Relaxed structures from a DFT study of thiophene adsorbed on Ru(0001), with a full layer of H in fcc hollows

They can include metastable forms and reference structures, such as a clean host or a free molecule. Learned potentials proposed many of the starting structures, and made any amorphous part.

A slab (C4H20Ru64S), relaxed in r2SCAN+rVV10 with the first 32 atoms held:
89
Lattice="10.788 0 0 -5.394 9.3427 0 0 0 28" pbc="T T F"
Ru 0 1.557 5
Ru 2.697 1.557 5
Ru 5.394 1.557 5
Ru 8.091 1.557 5
Ru -1.349 3.893 5
Ru 1.349 3.893 5
Ru 4.045 3.893 5
Ru 6.743 3.893 5
Ru -2.697 6.229 5
Ru 0 6.229 5
Ru 2.697 6.229 5
Ru 5.394 6.229 5
Ru -4.045 8.564 5
Ru -1.349 8.564 5
Ru 1.349 8.564 5
Ru 4.045 8.564 5
Ru 1.349 0.779 7.126
Ru 4.045 0.779 7.126
Ru 6.743 0.779 7.126
Ru 9.44 0.779 7.126
Ru 0 3.114 7.126
Ru 2.697 3.114 7.126
Ru 5.394 3.114 7.126
Ru 8.091 3.114 7.126
Ru -1.349 5.45 7.126
Ru 1.349 5.45 7.126
Ru 4.045 5.45 7.126
Ru 6.743 5.45 7.126
Ru -2.697 7.786 7.126
Ru 0 7.786 7.126
Ru 2.697 7.786 7.126
Ru 5.394 7.786 7.126
Ru 0.005 1.554 9.236
Ru 2.702 1.554 9.232
Ru 5.399 1.555 9.231
Ru 8.096 1.554 9.232
Ru -1.344 3.89 9.231
Ru 1.354 3.89 9.232
Ru 4.051 3.889 9.23
Ru 6.746 3.89 9.231
Ru -2.693 6.226 9.232
Ru 0.005 6.226 9.232
Ru 2.703 6.226 9.232
Ru 5.399 6.226 9.232
Ru -4.042 8.562 9.236
Ru -1.344 8.562 9.232
Ru 1.353 8.562 9.231
Ru 4.051 8.562 9.235
Ru 1.356 0.774 11.338
Ru 4.052 0.774 11.337
Ru 6.751 0.774 11.338
Ru 9.448 0.774 11.339
Ru 0.008 3.112 11.336
Ru 2.704 3.11 11.337
Ru 5.402 3.11 11.337
Ru 8.099 3.109 11.338
Ru -1.342 5.446 11.336
Ru 1.356 5.446 11.336
Ru 4.053 5.446 11.337
Ru 6.75 5.447 11.338
Ru -2.689 7.781 11.337
Ru 0.008 7.782 11.336
Ru 2.704 7.78 11.337
Ru 5.402 7.782 11.339
H -1.342 2.344 12.367
H 1.359 2.347 12.366
H 4.051 2.327 12.375
H 6.755 2.329 12.375
H -2.689 4.664 12.373
H 0.01 4.666 12.374
H 2.709 4.663 12.374
H 5.405 4.67 12.374
H -4.024 6.994 12.37
H -1.338 7.001 12.374
H 1.359 7.002 12.374
H 4.038 6.993 12.365
H -5.385 9.339 12.359
H -2.671 9.331 12.366
H 0.01 9.34 12.373
H 2.697 9.329 12.37
C 1.176 0.903 15.028
C -0.174 1.337 15.049
H 2.028 1.568 14.975
H -0.478 2.374 15.011
H 8.651 0.331 15.132
C 9.729 0.295 15.11
S 5.148 8.132 15.147
H -3.209 8.282 15.067
C -4.106 8.882 15.079

A slab (C4H20Ru64S), relaxed in r2SCAN+rVV10 with the first 32 atoms held:
89
Lattice="10.788 0 0 -5.394 9.3427 0 0 0 28" pbc="T T F"
Ru 0 1.557 5
Ru 2.697 1.557 5
Ru 5.394 1.557 5
Ru 8.091 1.557 5
Ru -1.349 3.893 5
Ru 1.349 3.893 5
Ru 4.045 3.893 5
Ru 6.743 3.893 5
Ru -2.697 6.229 5
Ru 0 6.229 5
Ru 2.697 6.229 5
Ru 5.394 6.229 5
Ru -4.045 8.564 5
Ru -1.349 8.564 5
Ru 1.349 8.564 5
Ru 4.045 8.564 5
Ru 1.349 0.779 7.126
Ru 4.045 0.779 7.126
Ru 6.743 0.779 7.126
Ru 9.44 0.779 7.126
Ru 0 3.114 7.126
Ru 2.697 3.114 7.126
Ru 5.394 3.114 7.126
Ru 8.091 3.114 7.126
Ru -1.349 5.45 7.126
Ru 1.349 5.45 7.126
Ru 4.045 5.45 7.126
Ru 6.743 5.45 7.126
Ru -2.697 7.786 7.126
Ru 0 7.786 7.126
Ru 2.697 7.786 7.126
Ru 5.394 7.786 7.126
Ru 0.006 1.554 9.236
Ru 2.702 1.555 9.232
Ru 5.399 1.555 9.231
Ru 8.096 1.555 9.232
Ru -1.344 3.89 9.231
Ru 1.354 3.889 9.231
Ru 4.051 3.89 9.231
Ru 6.747 3.89 9.231
Ru -2.693 6.225 9.231
Ru 0.005 6.226 9.232
Ru 2.703 6.225 9.231
Ru 5.399 6.226 9.232
Ru -4.041 8.562 9.236
Ru -1.344 8.562 9.232
Ru 1.354 8.562 9.231
Ru 4.051 8.562 9.236
Ru 1.355 0.774 11.339
Ru 4.053 0.775 11.337
Ru 6.75 0.774 11.337
Ru 9.448 0.774 11.339
Ru 0.008 3.112 11.337
Ru 2.704 3.11 11.337
Ru 5.402 3.11 11.337
Ru 8.099 3.109 11.338
Ru -1.341 5.446 11.336
Ru 1.357 5.446 11.336
Ru 4.053 5.446 11.337
Ru 6.75 5.447 11.338
Ru -2.688 7.781 11.337
Ru 0.007 7.782 11.336
Ru 2.703 7.781 11.336
Ru 5.402 7.783 11.339
H -1.341 2.346 12.367
H 1.358 2.349 12.368
H 4.051 2.328 12.375
H 6.756 2.328 12.376
H -2.689 4.664 12.373
H 0.01 4.666 12.374
H 2.71 4.665 12.374
H 5.405 4.67 12.374
H -4.024 6.995 12.368
H -1.339 7.002 12.374
H 1.359 7.001 12.374
H 4.043 6.994 12.366
H -5.385 9.337 12.36
H -2.671 9.326 12.365
H 0.011 9.339 12.373
H 2.694 9.329 12.366
H 8.447 0.436 15.034
C 9.51 0.24 15.061
S 1.249 0.578 15.116
C -0.332 1.229 15.083
H -0.478 2.298 15.069
H 4.114 7.368 15.059
H -4.043 7.484 15.115
C -4.732 8.314 15.104
C 4.687 8.285 15.074

A slab (C4H20Ru64S), relaxed in r2SCAN+rVV10 with the first 32 atoms held:
89
Lattice="10.788 0 0 -5.394 9.3427 0 0 0 28" pbc="T T F"
Ru 0 1.557 5
Ru 2.697 1.557 5
Ru 5.394 1.557 5
Ru 8.091 1.557 5
Ru -1.349 3.893 5
Ru 1.349 3.893 5
Ru 4.045 3.893 5
Ru 6.743 3.893 5
Ru -2.697 6.229 5
Ru 0 6.229 5
Ru 2.697 6.229 5
Ru 5.394 6.229 5
Ru -4.045 8.564 5
Ru -1.349 8.564 5
Ru 1.349 8.564 5
Ru 4.045 8.564 5
Ru 1.349 0.779 7.126
Ru 4.045 0.779 7.126
Ru 6.743 0.779 7.126
Ru 9.44 0.779 7.126
Ru 0 3.114 7.126
Ru 2.697 3.114 7.126
Ru 5.394 3.114 7.126
Ru 8.091 3.114 7.126
Ru -1.349 5.45 7.126
Ru 1.349 5.45 7.126
Ru 4.045 5.45 7.126
Ru 6.743 5.45 7.126
Ru -2.697 7.786 7.126
Ru 0 7.786 7.126
Ru 2.697 7.786 7.126
Ru 5.394 7.786 7.126
Ru 0.004 1.554 9.231
Ru 2.702 1.555 9.232
Ru 5.4 1.554 9.231
Ru 8.097 1.554 9.231
Ru -1.344 3.89 9.232
Ru 1.353 3.89 9.232
Ru 4.051 3.89 9.233
Ru 6.748 3.89 9.231
Ru -2.691 6.226 9.235
Ru 0.005 6.226 9.235
Ru 2.702 6.227 9.232
Ru 5.399 6.226 9.232
Ru -4.041 8.562 9.232
Ru -1.344 8.561 9.235
Ru 1.353 8.562 9.232
Ru 4.05 8.563 9.231
Ru 1.357 0.775 11.338
Ru 4.053 0.777 11.335
Ru 6.749 0.775 11.338
Ru 9.448 0.775 11.337
Ru 0.008 3.111 11.337
Ru 2.704 3.111 11.337
Ru 5.402 3.11 11.337
Ru 8.099 3.112 11.338
Ru -1.341 5.447 11.338
Ru 1.357 5.446 11.336
Ru 4.052 5.446 11.337
Ru 6.749 5.445 11.337
Ru -2.689 7.782 11.337
Ru 0.007 7.782 11.338
Ru 2.704 7.781 11.338
Ru 5.403 7.781 11.338
H 2.705 0.011 12.365
H 5.407 0.009 12.366
H -1.339 2.334 12.374
H 1.357 2.328 12.374
H 4.056 2.331 12.374
H 6.755 2.329 12.374
H 0.022 4.658 12.365
H 2.707 4.665 12.374
H 5.404 4.665 12.374
H 8.092 4.66 12.37
H -1.34 7.002 12.359
H 1.369 6.995 12.371
H 4.056 7.004 12.374
H 6.736 6.995 12.367
H -5.38 9.335 12.376
H 2.703 9.336 12.374
H 4.218 0.186 14.957
C -2.562 7.805 15.027
H -3.512 8.32 14.976
C -1.303 8.456 15.02
H -3.231 5.703 15.119
C -2.446 6.442 15.104
C -0.255 7.577 15.085
H 0.802 7.792 15.09
S -0.807 5.959 15.163

A slab (C4H20Ru64S), relaxed in r2SCAN+rVV10 with the first 32 atoms held:
89
Lattice="10.788 0 0 -5.394 9.3427 0 0 0 28" pbc="T T F"
Ru 0 1.557 5
Ru 2.697 1.557 5
Ru 5.394 1.557 5
Ru 8.091 1.557 5
Ru -1.349 3.893 5
Ru 1.349 3.893 5
Ru 4.045 3.893 5
Ru 6.743 3.893 5
Ru -2.697 6.229 5
Ru 0 6.229 5
Ru 2.697 6.229 5
Ru 5.394 6.229 5
Ru -4.045 8.564 5
Ru -1.349 8.564 5
Ru 1.349 8.564 5
Ru 4.045 8.564 5
Ru 1.349 0.779 7.126
Ru 4.045 0.779 7.126
Ru 6.743 0.779 7.126
Ru 9.44 0.779 7.126
Ru 0 3.114 7.126
Ru 2.697 3.114 7.126
Ru 5.394 3.114 7.126
Ru 8.091 3.114 7.126
Ru -1.349 5.45 7.126
Ru 1.349 5.45 7.126
Ru 4.045 5.45 7.126
Ru 6.743 5.45 7.126
Ru -2.697 7.786 7.126
Ru 0 7.786 7.126
Ru 2.697 7.786 7.126
Ru 5.394 7.786 7.126
Ru 0.004 1.554 9.233
Ru 2.702 1.555 9.231
Ru 5.399 1.554 9.232
Ru 8.096 1.555 9.238
Ru -1.343 3.89 9.231
Ru 1.354 3.89 9.232
Ru 4.051 3.89 9.232
Ru 6.748 3.891 9.232
Ru -2.692 6.226 9.232
Ru 0.006 6.226 9.23
Ru 2.702 6.226 9.232
Ru 5.398 6.226 9.23
Ru -4.04 8.561 9.233
Ru -1.343 8.562 9.232
Ru 1.354 8.561 9.232
Ru 4.05 8.562 9.233
Ru 1.355 0.775 11.337
Ru 4.054 0.774 11.337
Ru 6.75 0.774 11.339
Ru 9.448 0.774 11.339
Ru 0.008 3.111 11.337
Ru 2.705 3.111 11.337
Ru 5.401 3.111 11.335
Ru 8.099 3.11 11.339
Ru -1.342 5.445 11.338
Ru 1.357 5.445 11.337
Ru 4.053 5.445 11.337
Ru 6.75 5.445 11.337
Ru -2.69 7.782 11.337
Ru 0.008 7.783 11.338
Ru 2.704 7.781 11.337
Ru 5.401 7.783 11.337
H -1.33 2.339 12.361
H 1.354 2.33 12.375
H 4.058 2.327 12.374
H 6.75 2.332 12.356
H -2.687 4.684 12.372
H 0.006 4.663 12.375
H 2.707 4.666 12.375
H 5.408 4.665 12.374
H -4.036 7 12.373
H -1.336 7 12.373
H 1.359 7.006 12.375
H 4.053 7.006 12.374
H -5.373 9.331 12.374
H -2.686 9.339 12.373
H -0.005 9.328 12.372
H 2.704 9.325 12.361
H 5.334 1.644 15.021
H 6.661 3.919 15.023
C 7.24 0.629 15.117
C 6.412 1.719 15.068
C 8.482 2.759 15.118
C 7.127 2.944 15.068
H -1.527 3.507 15.121
H 1.578 8.927 15.119
S 8.884 1.097 15.17

A slab (C4H20Ru64S), relaxed in rev-vdW-DF2 with the first 32 atoms held:
89
Lattice="10.8452 0 0 -5.4226 9.3922 0 0 0 28.1484" pbc="T T F"
Ru 0 1.565 5.027
Ru 2.711 1.565 5.027
Ru 5.423 1.565 5.027
Ru 8.134 1.565 5.027
Ru -1.356 3.914 5.027
Ru 1.356 3.914 5.027
Ru 4.066 3.914 5.027
Ru 6.779 3.914 5.027
Ru -2.711 6.262 5.027
Ru 0 6.262 5.027
Ru 2.711 6.262 5.027
Ru 5.423 6.262 5.027
Ru -4.066 8.609 5.027
Ru -1.356 8.609 5.027
Ru 1.356 8.609 5.027
Ru 4.066 8.609 5.027
Ru 1.356 0.783 7.164
Ru 4.066 0.783 7.164
Ru 6.779 0.783 7.164
Ru 9.49 0.783 7.164
Ru 0 3.131 7.164
Ru 2.711 3.131 7.164
Ru 5.423 3.131 7.164
Ru 8.134 3.131 7.164
Ru -1.356 5.479 7.164
Ru 1.356 5.479 7.164
Ru 4.066 5.479 7.164
Ru 6.779 5.479 7.164
Ru -2.711 7.827 7.164
Ru 0 7.827 7.164
Ru 2.711 7.827 7.164
Ru 5.423 7.827 7.164
Ru 0.005 1.562 9.283
Ru 2.716 1.563 9.28
Ru 5.427 1.564 9.28
Ru 8.138 1.563 9.28
Ru -1.351 3.91 9.28
Ru 1.361 3.91 9.279
Ru 4.073 3.91 9.28
Ru 6.782 3.91 9.28
Ru -2.707 6.259 9.28
Ru 0.005 6.259 9.281
Ru 2.717 6.259 9.28
Ru 5.427 6.259 9.28
Ru -4.063 8.607 9.284
Ru -1.351 8.608 9.28
Ru 1.361 8.607 9.28
Ru 4.073 8.607 9.283
Ru 1.361 0.779 11.397
Ru 4.073 0.779 11.396
Ru 6.786 0.779 11.396
Ru 9.497 0.778 11.396
Ru 0.007 3.129 11.394
Ru 2.717 3.127 11.396
Ru 5.43 3.127 11.396
Ru 8.141 3.127 11.396
Ru -1.349 5.475 11.395
Ru 1.363 5.474 11.396
Ru 4.073 5.475 11.396
Ru 6.785 5.475 11.396
Ru -2.704 7.822 11.395
Ru 0.006 7.823 11.395
Ru 2.717 7.822 11.395
Ru 5.429 7.824 11.398
H 4.072 2.341 12.442
H 6.791 2.341 12.443
H -1.347 2.356 12.434
H 1.365 2.354 12.435
H -2.704 4.689 12.441
H 0.009 4.691 12.442
H 2.722 4.689 12.442
H 5.431 4.695 12.442
H -4.045 7.033 12.437
H -1.347 7.039 12.441
H 1.365 7.039 12.441
H 4.062 7.032 12.437
H -5.415 9.391 12.43
H -2.694 9.381 12.438
H 0.01 9.39 12.441
H 2.708 9.382 12.435
H 9.257 1.946 15.137
C 1.16 0.017 15.2
C 9.949 1.104 15.162
C 0.521 1.233 15.176
H 1.047 2.187 15.162
S 5.457 8.108 15.208
H 3.103 8.793 15.163
H -3.195 9.206 15.208
C 4.116 9.185 15.177

A slab (C4H20Ru64S), relaxed in vdW-DF2 with the first 32 atoms held:
89
Lattice="11.1785 0 0 -5.5893 9.6809 0 0 0 29.0136" pbc="T T F"
Ru 0 1.613 5.181
Ru 2.795 1.613 5.181
Ru 5.589 1.613 5.181
Ru 8.384 1.613 5.181
Ru -1.398 4.034 5.181
Ru 1.398 4.034 5.181
Ru 4.191 4.034 5.181
Ru 6.987 4.034 5.181
Ru -2.795 6.455 5.181
Ru 0 6.455 5.181
Ru 2.795 6.455 5.181
Ru 5.589 6.455 5.181
Ru -4.191 8.874 5.181
Ru -1.398 8.874 5.181
Ru 1.398 8.874 5.181
Ru 4.191 8.874 5.181
Ru 1.398 0.807 7.384
Ru 4.191 0.807 7.384
Ru 6.987 0.807 7.384
Ru 9.782 0.807 7.384
Ru 0 3.227 7.384
Ru 2.795 3.227 7.384
Ru 5.589 3.227 7.384
Ru 8.384 3.227 7.384
Ru -1.398 5.647 7.384
Ru 1.398 5.647 7.384
Ru 4.191 5.647 7.384
Ru 6.987 5.647 7.384
Ru -2.795 8.068 7.384
Ru 0 8.068 7.384
Ru 2.795 8.068 7.384
Ru 5.589 8.068 7.384
Ru 0.006 1.61 9.568
Ru 2.801 1.611 9.565
Ru 5.595 1.611 9.565
Ru 8.389 1.611 9.565
Ru -1.392 4.03 9.565
Ru 1.403 4.03 9.565
Ru 4.198 4.03 9.565
Ru 6.991 4.03 9.565
Ru -2.789 6.451 9.566
Ru 0.006 6.451 9.566
Ru 2.801 6.451 9.566
Ru 5.595 6.45 9.565
Ru -4.186 8.871 9.568
Ru -1.392 8.872 9.565
Ru 1.403 8.872 9.566
Ru 4.198 8.871 9.568
Ru 1.404 0.803 11.746
Ru 4.197 0.803 11.748
Ru 6.994 0.803 11.748
Ru 9.787 0.803 11.745
Ru 0.007 3.225 11.746
Ru 2.8 3.223 11.748
Ru 5.596 3.224 11.747
Ru 8.391 3.223 11.747
Ru -1.391 5.644 11.746
Ru 1.404 5.643 11.747
Ru 4.199 5.645 11.748
Ru 6.993 5.644 11.747
Ru -2.787 8.064 11.747
Ru 0.006 8.064 11.746
Ru 2.801 8.063 11.747
Ru 5.596 8.063 11.745
H -1.392 2.426 12.765
H 1.404 2.426 12.765
H 4.195 2.415 12.771
H 6.996 2.415 12.772
H -2.789 4.835 12.77
H 0.007 4.836 12.771
H 2.802 4.836 12.77
H 5.595 4.84 12.771
H -4.177 7.254 12.765
H -1.391 7.257 12.77
H 1.404 7.258 12.77
H 4.191 7.254 12.768
H -5.583 9.678 12.753
H -2.783 9.673 12.769
H 0.007 9.679 12.77
H 2.792 9.673 12.767
H 9.369 1.742 15.632
H 0.748 2.381 15.631
H 2.281 0.235 15.744
C 1.204 0.267 15.736
C 10.171 1.018 15.678
C 0.381 1.365 15.679
H 3.437 8.807 15.743
C 4.373 9.342 15.738
S 5.877 8.467 15.794
